Relaxed structures from a DFT study of Te on W's site in free-standing monolayer 2H-WTe2

They can include metastable forms and reference structures, such as a clean host or a free molecule. Learned potentials proposed many of the starting structures, and made any amorphous part.

A slab (Te73W35, charge -1, net moment 1 μB), relaxed in HSE06:
108
Lattice="21.1208 0 0 -10.5604 18.2912 0 0 0 20" pbc="T T F"
Te 0.002 2.461 7.793
Te -5.205 17.235 8.14
Te 5.203 17.233 8.139
Te 7.024 2.02 8.234
Te 10.561 2.033 8.188
Te 14.098 2.02 8.233
Te 5.28 5.078 8.173
Te 8.798 5.076 8.215
Te 12.324 5.076 8.216
Te 15.842 5.077 8.173
Te -1.775 5.178 8.227
Te 1.776 5.179 8.229
Te 7.041 8.124 8.218
Te 10.561 8.131 8.196
Te 14.081 8.124 8.218
Te -3.522 8.158 8.209
Te 0 8.188 8.168
Te 3.523 8.158 8.208
Te -5.27 11.168 8.184
Te -1.756 11.189 8.206
Te 1.755 11.189 8.207
Te 5.27 11.167 8.184
Te 8.795 11.184 8.216
Te 12.325 11.184 8.217
Te -6.976 14.182 8.171
Te -3.499 14.217 8.225
Te -0.001 14.221 8.181
Te 3.498 14.216 8.224
Te 6.974 14.18 8.171
Te 10.56 14.266 8.24
Te -8.663 17.2 8.223
Te 8.66 17.196 8.221
Te -1.739 17.268 8.203
Te 1.738 17.268 8.204
Te 3.45 2.003 8.282
Te 17.674 2.001 8.283
W 10.56 0.019 10.001
Te -0.004 0.729 10
W 8.819 3.036 10.001
W 12.303 3.034 10.001
W -1.593 3.129 10.001
W 1.596 3.127 10.001
W 5.257 3.091 10.001
W 15.864 3.09 10.001
W 3.586 6.134 10.001
W 7.015 6.076 10.001
W 10.56 6.111 10.001
W 14.108 6.076 10.001
W 17.538 6.132 10.001
W -0.001 6.218 10.001
W 8.811 9.14 10.001
W 12.311 9.139 10.002
W -5.278 9.167 10.001
W -1.737 9.162 10.001
W 1.738 9.16 10.001
W 5.277 9.167 10.001
W -6.995 12.177 10.002
W -3.526 12.167 10.002
W -0.001 12.216 10.002
W 3.526 12.168 10.002
W 6.995 12.175 10.002
W 10.56 12.206 10.002
W -8.675 15.148 10.002
W 8.674 15.147 10.002
W -1.719 15.237 10.002
W 1.719 15.236 10.002
W -5.268 15.254 10.002
W 5.265 15.253 10.002
W -6.861 18.201 10.001
W -3.511 18.237 10.002
W 3.51 18.238 10.001
W 6.859 18.197 10.001
Te 3.45 2.003 11.721
Te 17.674 2.001 11.719
Te 7.024 2.021 11.768
Te 10.561 2.033 11.814
Te 14.098 2.02 11.769
Te 5.28 5.078 11.83
Te 8.798 5.076 11.787
Te 12.324 5.076 11.786
Te 15.842 5.077 11.829
Te -1.775 5.178 11.775
Te 1.776 5.179 11.773
Te 7.041 8.124 11.784
Te 10.561 8.13 11.807
Te 14.081 8.123 11.785
Te -3.522 8.158 11.794
Te 0 8.188 11.834
Te 3.523 8.158 11.795
Te -5.27 11.167 11.819
Te -1.756 11.189 11.797
Te 1.755 11.189 11.796
Te 5.27 11.167 11.819
Te 8.795 11.183 11.787
Te 12.325 11.184 11.787
Te -6.975 14.181 11.833
Te -3.499 14.217 11.778
Te -0.001 14.221 11.822
Te 3.498 14.216 11.779
Te 6.974 14.18 11.833
Te 10.56 14.266 11.764
Te -8.664 17.2 11.78
Te 8.661 17.197 11.781
Te -1.739 17.268 11.8
Te 1.739 17.268 11.799
Te -5.205 17.235 11.864
Te 5.203 17.234 11.864
Te 0.002 2.458 12.207

A slab (Te73W35, charge -1, net moment 3 μB), relaxed in HSE06:
108
Lattice="21.1208 0 0 -10.5604 18.2912 0 0 0 20" pbc="T T F"
Te -0.067 2.319 8.085
Te -1.781 5.227 8.108
Te -6.925 14.136 8.107
Te 6.944 14.164 8.141
Te -8.588 17.072 8.093
Te 5.178 17.224 8.141
Te 3.506 2.024 8.203
Te 7.042 2.032 8.216
Te 10.559 2.036 8.208
Te 14.084 2.021 8.2
Te 1.766 5.149 8.212
Te 5.28 5.083 8.215
Te 8.804 5.083 8.196
Te 12.327 5.078 8.219
Te 15.848 5.085 8.208
Te 3.522 8.147 8.185
Te 7.042 8.127 8.208
Te 10.561 8.137 8.218
Te 14.077 8.127 8.189
Te -3.528 8.156 8.21
Te 0.006 8.171 8.211
Te -5.262 11.158 8.21
Te -1.754 11.183 8.187
Te 1.749 11.182 8.199
Te 5.262 11.158 8.209
Te 8.792 11.187 8.2
Te 12.328 11.182 8.209
Te -3.482 14.213 8.213
Te -0.003 14.217 8.198
Te 3.486 14.208 8.209
Te -5.219 17.247 8.212
Te 8.659 17.194 8.213
Te -1.744 17.269 8.186
Te 1.733 17.27 8.21
Te 17.645 1.995 8.302
Te 10.549 14.283 8.301
W 10.536 0 10.002
Te 0.539 0.315 9.998
W 5.263 3.04 10.002
W 12.327 3.031 10.002
W 1.774 3.128 10.001
W 8.803 3.063 10.002
W 15.811 3.063 10.001
W -1.762 3.349 10
W -3.501 6.125 10.001
W -0.04 6.138 10
W 3.531 6.147 10.001
W 7.053 6.092 10.002
W 10.551 6.093 10.002
W 14.093 6.117 10.001
W 5.267 9.126 10.001
W 12.343 9.145 10.001
W 15.822 9.136 10.001
W -1.762 9.18 10.001
W 1.781 9.162 10.001
W 8.789 9.16 10.001
W -7.006 12.199 10.001
W -3.492 12.175 10.001
W -0.013 12.188 10.001
W 3.497 12.177 10.001
W 7.01 12.181 10.001
W 10.557 12.162 10.001
W -8.543 15.085 10.001
W -5.266 15.19 10.001
W 1.732 15.231 10.002
W 5.24 15.22 10.001
W 8.578 15.16 10
W -1.734 15.254 10.002
W 6.857 18.141 10
W -6.962 18.264 10.002
W -3.473 18.275 10.002
W 3.494 18.272 10.001
Te 17.647 1.995 11.699
Te 10.549 14.284 11.7
Te 3.505 2.024 11.799
Te 7.041 2.032 11.788
Te 10.559 2.036 11.796
Te 14.085 2.021 11.803
Te 1.765 5.149 11.789
Te 5.28 5.083 11.788
Te 8.803 5.083 11.807
Te 12.327 5.078 11.784
Te 15.848 5.085 11.794
Te 3.522 8.147 11.818
Te 7.042 8.128 11.795
Te 10.561 8.137 11.785
Te 14.077 8.128 11.813
Te -3.528 8.155 11.791
Te 0.006 8.17 11.791
Te -5.263 11.158 11.792
Te -1.754 11.182 11.816
Te 1.749 11.182 11.804
Te 5.262 11.158 11.793
Te 8.792 11.188 11.802
Te 12.328 11.182 11.793
Te -3.482 14.212 11.79
Te -0.002 14.216 11.805
Te 3.487 14.208 11.794
Te -5.22 17.246 11.792
Te 8.662 17.195 11.783
Te -1.744 17.269 11.818
Te 1.734 17.27 11.793
Te -0.068 2.319 11.915
Te -1.781 5.226 11.892
Te -6.926 14.136 11.894
Te 6.945 14.165 11.859
Te -8.589 17.073 11.909
Te 5.18 17.224 11.86

A slab (Te73W35, charge -1, net moment 1 μB), relaxed in HSE06:
108
Lattice="21.1208 0 0 -10.5604 18.2912 0 0 0 20" pbc="T T F"
Te -0.063 2.317 8.079
Te -1.782 5.195 8.149
Te -6.953 14.15 8.148
Te -8.586 17.077 8.082
Te 3.505 2.023 8.211
Te 7.04 2.03 8.211
Te 10.559 2.031 8.208
Te 14.077 2.022 8.208
Te 1.771 5.148 8.198
Te 5.279 5.082 8.21
Te 8.801 5.08 8.201
Te 12.321 5.078 8.209
Te 15.84 5.085 8.209
Te 3.522 8.147 8.192
Te 7.039 8.127 8.208
Te 10.559 8.129 8.209
Te 14.076 8.126 8.199
Te -3.529 8.152 8.202
Te 0.002 8.162 8.21
Te -5.265 11.158 8.202
Te -1.756 11.18 8.193
Te 1.752 11.182 8.199
Te 5.261 11.163 8.198
Te 8.79 11.178 8.208
Te 12.324 11.174 8.209
Te -3.491 14.212 8.211
Te 0 14.217 8.198
Te 3.499 14.214 8.212
Te 6.977 14.179 8.172
Te 5.209 17.244 8.171
Te 8.701 17.216 8.236
Te -5.217 17.25 8.198
Te -1.743 17.267 8.191
Te 1.738 17.265 8.198
Te 17.61 2.013 8.252
Te 10.548 14.242 8.252
Te 0.583 0.338 9.999
W 5.269 3.042 10
W 12.317 3.043 10.001
W 1.769 3.145 10
W 8.799 3.053 10.001
W 15.825 3.056 10.001
W -1.804 3.257 10.001
W -3.517 6.134 10.001
W -0.016 6.129 10.001
W 3.529 6.137 10.001
W 7.044 6.092 10.001
W 10.555 6.093 10.001
W 14.08 6.105 10.001
W 5.269 9.14 10.001
W 8.796 9.144 10.001
W 12.327 9.139 10.001
W 15.833 9.141 10.001
W -1.768 9.169 10.001
W 1.773 9.161 10.001
W -7.006 12.178 10.001
W -3.504 12.174 10.001
W -0.008 12.19 10.001
W 3.505 12.176 10.001
W 6.999 12.171 10.001
W 10.559 12.175 10.001
W -8.643 15.098 10.001
W -5.262 15.213 10.001
W -1.739 15.246 10.001
W 1.737 15.238 10.001
W 5.255 15.228 10.001
W 8.674 15.166 10.001
W 6.912 18.219 10.001
W -6.952 18.251 10
W -3.481 18.277 10.001
W -0.01 18.284 10.001
W 3.481 18.265 10.001
Te 17.61 2.013 11.75
Te 3.505 2.023 11.79
Te 7.04 2.03 11.79
Te 10.558 2.031 11.794
Te 14.076 2.022 11.793
Te 1.771 5.147 11.803
Te 5.279 5.081 11.791
Te 8.8 5.08 11.8
Te 12.32 5.078 11.792
Te 15.84 5.085 11.793
Te 3.522 8.147 11.81
Te 7.039 8.127 11.793
Te 10.559 8.129 11.793
Te 14.076 8.126 11.803
Te -3.529 8.152 11.8
Te 0.002 8.162 11.791
Te -5.265 11.158 11.8
Te -1.756 11.18 11.808
Te 1.752 11.182 11.802
Te 5.261 11.163 11.804
Te 8.79 11.177 11.794
Te 12.324 11.174 11.793
Te -3.491 14.212 11.79
Te 0 14.217 11.803
Te 3.499 14.214 11.79
Te 6.977 14.178 11.83
Te 10.549 14.242 11.75
Te 5.208 17.244 11.831
Te 8.702 17.216 11.766
Te -5.217 17.251 11.803
Te -1.744 17.267 11.81
Te 1.738 17.265 11.803
Te -0.063 2.316 11.921
Te -1.781 5.194 11.853
Te -6.953 14.15 11.853
Te -8.587 17.078 11.918

A slab (Te73W35, charge -2), relaxed in r2SCAN+rVV10:
108
Lattice="21.2283 0 0 -10.6142 18.3843 0 0 0 20" pbc="T T F"
Te -0.002 2.496 7.747
Te -5.229 17.321 8.119
Te 5.224 17.32 8.118
Te 7.056 2.019 8.227
Te 10.612 2.035 8.187
Te 14.168 2.019 8.229
Te 5.299 5.086 8.173
Te 8.837 5.092 8.223
Te 12.389 5.092 8.221
Te 15.927 5.086 8.173
Te -1.787 5.216 8.221
Te 1.784 5.216 8.221
Te -3.544 8.2 8.211
Te -0.002 8.232 8.165
Te 3.54 8.2 8.213
Te 7.071 8.159 8.222
Te 10.613 8.16 8.189
Te 14.154 8.16 8.224
Te -5.3 11.226 8.172
Te -1.769 11.246 8.211
Te 1.764 11.245 8.208
Te 5.295 11.225 8.171
Te 8.838 11.231 8.227
Te 12.387 11.232 8.225
Te -7.041 14.272 8.217
Te -3.524 14.281 8.22
Te -0.003 14.289 8.179
Te 3.519 14.28 8.223
Te 7.037 14.271 8.214
Te 10.612 14.293 8.175
Te -8.742 17.29 8.228
Te -1.754 17.347 8.214
Te 1.749 17.347 8.21
Te 8.736 17.289 8.229
Te 3.437 1.991 8.317
Te 17.787 1.991 8.315
W 10.614 0.015 10.004
Te -0.007 0.777 9.996
W 8.859 3.033 10.004
W 12.364 3.035 10.004
W 5.296 3.093 10.004
W 15.931 3.093 10.003
W -1.558 3.169 10.002
W 1.551 3.17 10.002
W 7.037 6.099 10.004
W 10.614 6.138 10.004
W 14.188 6.097 10.004
W 3.602 6.161 10.004
W 17.622 6.162 10.003
W -0.002 6.256 10.003
W -5.302 9.225 10.004
W -1.745 9.204 10.004
W 1.74 9.207 10.004
W 5.302 9.225 10.004
W 8.861 9.166 10.004
W 12.362 9.17 10.004
W -7.018 12.216 10.004
W -3.557 12.225 10.004
W 3.551 12.22 10.004
W 7.012 12.219 10.003
W 0 12.279 10.004
W 10.614 12.285 10.003
W 8.837 15.211 10.003
W 12.384 15.214 10.003
W -1.735 15.294 10.004
W 1.728 15.298 10.004
W -5.268 15.357 10.004
W 5.267 15.356 10.003
W -6.901 18.22 10.004
W 6.895 18.222 10.003
W -3.544 18.328 10.004
W 3.538 18.324 10.003
Te 3.436 1.991 11.688
Te 17.787 1.991 11.69
Te 7.055 2.02 11.781
Te 10.612 2.035 11.821
Te 14.169 2.019 11.778
Te 5.299 5.086 11.834
Te 8.837 5.092 11.784
Te 12.389 5.092 11.786
Te 15.927 5.086 11.834
Te -1.787 5.215 11.784
Te 1.783 5.215 11.784
Te -3.544 8.199 11.797
Te -0.002 8.231 11.842
Te 3.54 8.199 11.795
Te 7.071 8.159 11.786
Te 10.612 8.16 11.819
Te 14.154 8.16 11.783
Te -5.3 11.226 11.836
Te -1.769 11.245 11.797
Te 1.764 11.245 11.799
Te 5.296 11.225 11.836
Te 8.838 11.231 11.78
Te 12.386 11.232 11.783
Te -7.043 14.273 11.79
Te -3.525 14.281 11.788
Te -0.002 14.289 11.829
Te 3.52 14.28 11.784
Te 7.038 14.271 11.792
Te 10.612 14.294 11.83
Te -8.745 17.292 11.776
Te -1.754 17.347 11.794
Te 1.75 17.347 11.797
Te 8.738 17.29 11.775
Te -5.229 17.321 11.889
Te 5.225 17.32 11.888
Te -0.002 2.49 12.253

A slab (Te73W35, charge -2), relaxed in r2SCAN+rVV10:
108
Lattice="21.2283 0 0 -10.6142 18.3843 0 0 0 20" pbc="T T F"
Te 0.005 2.488 7.748
Te -5.226 17.316 8.117
Te 5.229 17.316 8.115
Te 7.06 2.014 8.226
Te 10.617 2.03 8.185
Te 14.173 2.014 8.226
Te 5.303 5.082 8.171
Te 8.841 5.087 8.222
Te 12.393 5.087 8.221
Te 15.932 5.081 8.171
Te -1.782 5.212 8.219
Te 1.789 5.212 8.219
Te -3.539 8.195 8.211
Te 0.003 8.227 8.165
Te 3.545 8.195 8.211
Te 7.076 8.154 8.222
Te 10.617 8.156 8.188
Te 14.158 8.154 8.222
Te -5.295 11.22 8.17
Te -1.764 11.241 8.208
Te 1.769 11.241 8.208
Te 5.3 11.221 8.17
Te 8.843 11.227 8.225
Te 12.391 11.227 8.225
Te -7.037 14.267 8.215
Te -3.52 14.276 8.221
Te 0.002 14.285 8.177
Te 3.524 14.276 8.221
Te 7.042 14.267 8.215
Te 10.617 14.288 8.174
Te -8.739 17.283 8.226
Te -1.75 17.342 8.211
Te 1.754 17.342 8.211
Te 8.743 17.284 8.228
Te 3.443 1.987 8.316
Te 17.793 1.986 8.316
W 10.616 0.011 10.003
Te 0.007 0.771 9.998
W 8.864 3.028 10.003
W 12.37 3.028 10.002
W 5.301 3.089 10.002
W 15.933 3.088 10.002
W -1.548 3.166 10
W 1.558 3.167 10.001
W 7.041 6.093 10.003
W 10.617 6.133 10.003
W 14.193 6.093 10.002
W 3.605 6.156 10.002
W 17.629 6.156 10.002
W 0.004 6.25 10.002
W -5.3 9.22 10.003
W -1.74 9.201 10.003
W 1.745 9.201 10.003
W 5.306 9.22 10.003
W 8.867 9.163 10.003
W 12.367 9.164 10.003
W -7.012 12.212 10.003
W -3.552 12.218 10.003
W 3.557 12.217 10.003
W 7.018 12.212 10.002
W 0.003 12.275 10.003
W 10.617 12.28 10.003
W 8.844 15.207 10.002
W 12.389 15.208 10.002
W -1.729 15.291 10.003
W 1.733 15.291 10.003
W -5.266 15.353 10.003
W 5.27 15.353 10.002
W -6.898 18.216 10.002
W 6.9 18.215 10.001
W -3.54 18.321 10.003
W 3.545 18.32 10.002
Te 3.442 1.988 11.688
Te 17.794 1.986 11.686
Te 7.06 2.014 11.779
Te 10.617 2.03 11.82
Te 14.174 2.014 11.778
Te 5.302 5.082 11.833
Te 8.841 5.087 11.784
Te 12.393 5.087 11.784
Te 15.932 5.081 11.833
Te -1.781 5.21 11.784
Te 1.788 5.211 11.785
Te -3.539 8.194 11.794
Te 0.003 8.226 11.839
Te 3.545 8.194 11.794
Te 7.076 8.154 11.784
Te 10.617 8.156 11.818
Te 14.158 8.154 11.783
Te -5.295 11.22 11.835
Te -1.764 11.241 11.797
Te 1.769 11.241 11.797
Te 5.3 11.221 11.835
Te 8.843 11.227 11.781
Te 12.391 11.227 11.781
Te -7.038 14.267 11.79
Te -3.52 14.276 11.785
Te 0.002 14.285 11.828
Te 3.525 14.276 11.784
Te 7.042 14.267 11.789
Te 10.616 14.289 11.83
Te -8.74 17.285 11.777
Te -1.75 17.342 11.794
Te 1.754 17.342 11.794
Te 8.745 17.286 11.772
Te -5.226 17.317 11.888
Te 5.23 17.316 11.888
Te 0.004 2.486 12.252

A slab (Te73W35, charge -2, net moment 2 μB), relaxed in r2SCAN+rVV10:
108
Lattice="21.2283 0 0 -10.6142 18.3843 0 0 0 20" pbc="T T F"
Te -0.098 2.348 8.047
Te -8.629 17.122 8.048
Te 7.068 2.029 8.2
Te 10.611 2.036 8.205
Te 14.148 2.03 8.209
Te 17.702 2.023 8.25
Te 5.294 5.102 8.2
Te 8.837 5.099 8.212
Te 12.38 5.1 8.202
Te 15.919 5.109 8.206
Te -1.793 5.226 8.155
Te 1.772 5.193 8.176
Te -3.549 8.195 8.194
Te -0.002 8.212 8.203
Te 3.538 8.193 8.199
Te 7.071 8.167 8.206
Te 10.609 8.167 8.201
Te 14.146 8.164 8.203
Te -5.29 11.21 8.193
Te -1.759 11.239 8.196
Te 1.767 11.243 8.191
Te 5.292 11.226 8.188
Te 8.834 11.233 8.209
Te 12.387 11.227 8.207
Te -6.984 14.216 8.157
Te -3.502 14.274 8.204
Te 0.008 14.289 8.191
Te 3.527 14.29 8.216
Te 7.03 14.262 8.173
Te 10.606 14.313 8.246
Te -5.229 17.319 8.175
Te -1.748 17.349 8.2
Te 5.252 17.338 8.17
Te 8.772 17.318 8.228
Te 1.756 17.351 8.189
Te 3.502 2.019 8.259
Te 0.764 0.439 10
W 8.833 3.046 10
W 5.318 3.068 10
W 12.376 3.061 10
W 15.908 3.07 10
W 1.697 3.219 10
W -1.817 3.264 10
W 7.057 6.122 9.999
W 10.614 6.126 9.999
W 14.145 6.125 10
W -3.541 6.175 9.999
W -0.012 6.176 9.999
W 3.542 6.162 9.999
W -1.782 9.212 9.999
W 1.772 9.22 9.999
W 5.301 9.201 9.999
W 8.842 9.183 9.999
W 12.379 9.182 9.999
W 15.918 9.189 9.999
W -7.033 12.226 9.999
W -3.526 12.23 10
W 3.529 12.232 9.999
W 7.03 12.237 9.999
W 10.615 12.239 9.999
W 0.008 12.259 9.999
W -8.699 15.174 10
W -5.27 15.284 10
W -1.741 15.305 10
W 1.745 15.32 9.999
W 5.299 15.315 9.999
W 8.74 15.257 9.999
W -6.974 18.24 10
W 6.969 18.314 9.999
W -3.506 18.366 10
W 0.007 18.372 10
W 3.502 18.351 9.999
Te 3.502 2.019 11.741
Te 17.702 2.022 11.749
Te 7.068 2.03 11.799
Te 10.611 2.036 11.794
Te 14.148 2.03 11.79
Te 5.294 5.102 11.799
Te 8.837 5.099 11.787
Te 12.38 5.1 11.797
Te 15.919 5.109 11.793
Te -1.793 5.226 11.844
Te 1.772 5.194 11.823
Te -3.549 8.195 11.805
Te -0.001 8.212 11.795
Te 3.539 8.193 11.8
Te 7.071 8.167 11.793
Te 10.609 8.167 11.798
Te 14.146 8.164 11.796
Te -5.29 11.21 11.806
Te -1.758 11.239 11.802
Te 1.767 11.243 11.807
Te 5.292 11.226 11.81
Te 8.834 11.233 11.79
Te 12.387 11.227 11.792
Te -6.984 14.216 11.842
Te -3.502 14.273 11.795
Te 0.008 14.289 11.808
Te 3.527 14.29 11.783
Te 7.03 14.262 11.826
Te 10.605 14.313 11.752
Te -5.229 17.318 11.825
Te -1.747 17.348 11.8
Te 5.252 17.338 11.828
Te 8.773 17.318 11.769
Te 1.756 17.35 11.81
Te -0.098 2.348 11.953
Te -8.629 17.122 11.952

A slab (Te73W35, charge -2), relaxed in HSE06:
108
Lattice="21.1208 0 0 -10.5604 18.2912 0 0 0 20" pbc="T T F"
Te -0.001 2.498 7.766
Te -5.2 17.237 8.119
Te 5.201 17.237 8.119
Te 7.02 2.016 8.229
Te 10.56 2.03 8.185
Te 14.1 2.016 8.23
Te 5.273 5.067 8.171
Te 8.794 5.071 8.223
Te 12.326 5.072 8.222
Te 15.847 5.068 8.171
Te -1.776 5.203 8.222
Te 1.775 5.203 8.221
Te 7.036 8.123 8.223
Te 10.56 8.122 8.186
Te 14.084 8.123 8.224
Te -3.525 8.166 8.213
Te 0 8.202 8.164
Te 3.525 8.166 8.215
Te -5.271 11.175 8.17
Te -1.758 11.197 8.211
Te 1.758 11.197 8.21
Te 5.271 11.175 8.169
Te 8.794 11.176 8.227
Te 12.327 11.176 8.226
Te -7.008 14.207 8.223
Te -3.504 14.214 8.219
Te 0 14.225 8.178
Te 3.504 14.214 8.22
Te 7.009 14.207 8.221
Te 10.561 14.214 8.165
Te -8.7 17.205 8.234
Te 8.7 17.206 8.234
Te -1.743 17.265 8.214
Te 1.743 17.265 8.212
Te 3.421 1.982 8.32
Te 17.699 1.983 8.319
W 10.561 0.022 10.001
Te 0.002 0.794 10
W 8.817 3.023 10.001
W 12.302 3.025 10.001
W 5.267 3.086 10.001
W 15.854 3.086 10.001
W -1.56 3.169 10.001
W 1.558 3.171 10.001
W 3.585 6.135 10.001
W 7.002 6.072 10.001
W 10.561 6.114 10.001
W 14.118 6.071 10.001
W 17.534 6.137 10.001
W 0.001 6.24 10.001
W 8.821 9.121 10.001
W 12.299 9.123 10.001
W -5.276 9.187 10.001
W -1.733 9.166 10.001
W 1.732 9.168 10.001
W 5.277 9.187 10.001
W -6.979 12.156 10.001
W -3.539 12.169 10.001
W 0.001 12.227 10.001
W 3.538 12.168 10.001
W 6.979 12.158 10.001
W 10.561 12.224 10.001
W 8.816 15.133 10
W 12.305 15.134 10.001
W -1.724 15.222 10.001
W 1.723 15.224 10.001
W -5.235 15.285 10.001
W 5.237 15.285 10.001
W -6.866 18.128 10.001
W 6.866 18.129 10
W -3.525 18.24 10.001
W 3.524 18.239 10.001
Te 3.421 1.982 11.682
Te 17.698 1.982 11.684
Te 7.02 2.016 11.774
Te 10.56 2.03 11.817
Te 14.1 2.016 11.772
Te 5.273 5.067 11.831
Te 8.794 5.071 11.779
Te 12.326 5.072 11.78
Te 15.847 5.068 11.831
Te -1.775 5.203 11.78
Te 1.775 5.202 11.782
Te 7.036 8.123 11.779
Te 10.56 8.122 11.816
Te 14.084 8.123 11.778
Te -3.525 8.166 11.79
Te 0 8.202 11.839
Te 3.525 8.166 11.788
Te -5.271 11.175 11.833
Te -1.758 11.197 11.791
Te 1.759 11.197 11.793
Te 5.271 11.176 11.833
Te 8.794 11.176 11.775
Te 12.326 11.176 11.776
Te -7.009 14.207 11.779
Te -3.504 14.214 11.783
Te 0 14.225 11.825
Te 3.505 14.214 11.782
Te 7.01 14.208 11.78
Te 10.56 14.214 11.836
Te -8.702 17.206 11.767
Te 8.703 17.207 11.765
Te -1.743 17.265 11.789
Te 1.743 17.265 11.79
Te -5.201 17.237 11.884
Te 5.202 17.237 11.883
Te -0.001 2.494 12.234

A slab (Te73W35, charge -2, net moment 2 μB), relaxed in HSE06:
108
Lattice="21.1208 0 0 -10.5604 18.2912 0 0 0 20" pbc="T T F"
Te -0.088 2.335 8.049
Te -8.579 17.046 8.043
Te 7.034 2.021 8.205
Te 10.559 2.031 8.206
Te 14.077 2.024 8.211
Te 5.267 5.08 8.204
Te 8.793 5.077 8.214
Te 12.319 5.079 8.206
Te 15.842 5.088 8.208
Te -1.777 5.204 8.154
Te 1.762 5.174 8.175
Te 7.038 8.129 8.207
Te 10.558 8.13 8.206
Te 14.077 8.127 8.204
Te -3.527 8.157 8.199
Te 0.002 8.176 8.204
Te 3.524 8.156 8.202
Te -5.259 11.158 8.198
Te -1.746 11.185 8.198
Te 1.761 11.19 8.195
Te 5.268 11.173 8.192
Te 8.791 11.18 8.211
Te 12.328 11.175 8.209
Te -6.942 14.15 8.156
Te -3.479 14.204 8.205
Te 0.011 14.221 8.194
Te 3.512 14.221 8.217
Te 6.995 14.192 8.173
Te -5.197 17.23 8.174
Te 8.735 17.239 8.241
Te -1.735 17.265 8.202
Te 1.749 17.267 8.193
Te 5.226 17.253 8.171
Te 3.485 2.01 8.265
Te 17.614 2.019 8.254
Te 10.557 14.245 8.253
Te 0.77 0.44 9.999
W 8.793 3.035 10
W 12.314 3.047 10
W 5.293 3.056 10
W 15.826 3.061 10
W 1.697 3.218 10
W -1.804 3.26 10
W -3.519 6.146 10
W 3.522 6.136 10
W 7.024 6.097 10
W 10.561 6.098 10
W 14.077 6.101 10
W -0.009 6.153 10
W -5.282 9.145 10
W 8.797 9.141 10
W 12.322 9.14 10
W -1.766 9.171 10
W 1.766 9.176 10
W 5.279 9.157 10
W -6.996 12.17 10
W -3.501 12.174 10
W 0.009 12.199 10
W 3.514 12.177 10
W 6.998 12.179 10
W 10.564 12.177 10
W -8.641 15.102 10
W -5.235 15.209 10
W -1.73 15.232 10
W 1.742 15.245 10
W 5.272 15.24 10
W 8.692 15.182 9.999
W -6.923 18.149 10
W 6.931 18.224 10
W -3.485 18.272 10
W 0.009 18.286 10
W 3.487 18.263 10
Te 3.485 2.01 11.736
Te 17.614 2.019 11.745
Te 10.556 14.245 11.747
Te 7.034 2.021 11.796
Te 10.559 2.03 11.794
Te 14.077 2.024 11.789
Te 5.267 5.081 11.796
Te 8.793 5.077 11.786
Te 12.32 5.079 11.793
Te 15.842 5.088 11.791
Te -1.777 5.204 11.846
Te 1.762 5.175 11.826
Te 7.038 8.129 11.793
Te 10.558 8.13 11.794
Te 14.077 8.127 11.795
Te -3.527 8.157 11.801
Te 0.002 8.176 11.795
Te 3.524 8.156 11.798
Te -5.259 11.158 11.802
Te -1.746 11.185 11.802
Te 1.761 11.19 11.804
Te 5.268 11.173 11.807
Te 8.791 11.18 11.788
Te 12.328 11.175 11.79
Te -6.943 14.15 11.844
Te -3.479 14.204 11.795
Te 0.011 14.22 11.805
Te 3.512 14.221 11.782
Te 6.995 14.193 11.826
Te -5.196 17.23 11.827
Te 8.736 17.239 11.756
Te -1.735 17.265 11.798
Te 1.749 17.267 11.807
Te 5.226 17.253 11.828
Te -0.088 2.334 11.951
Te -8.579 17.046 11.957
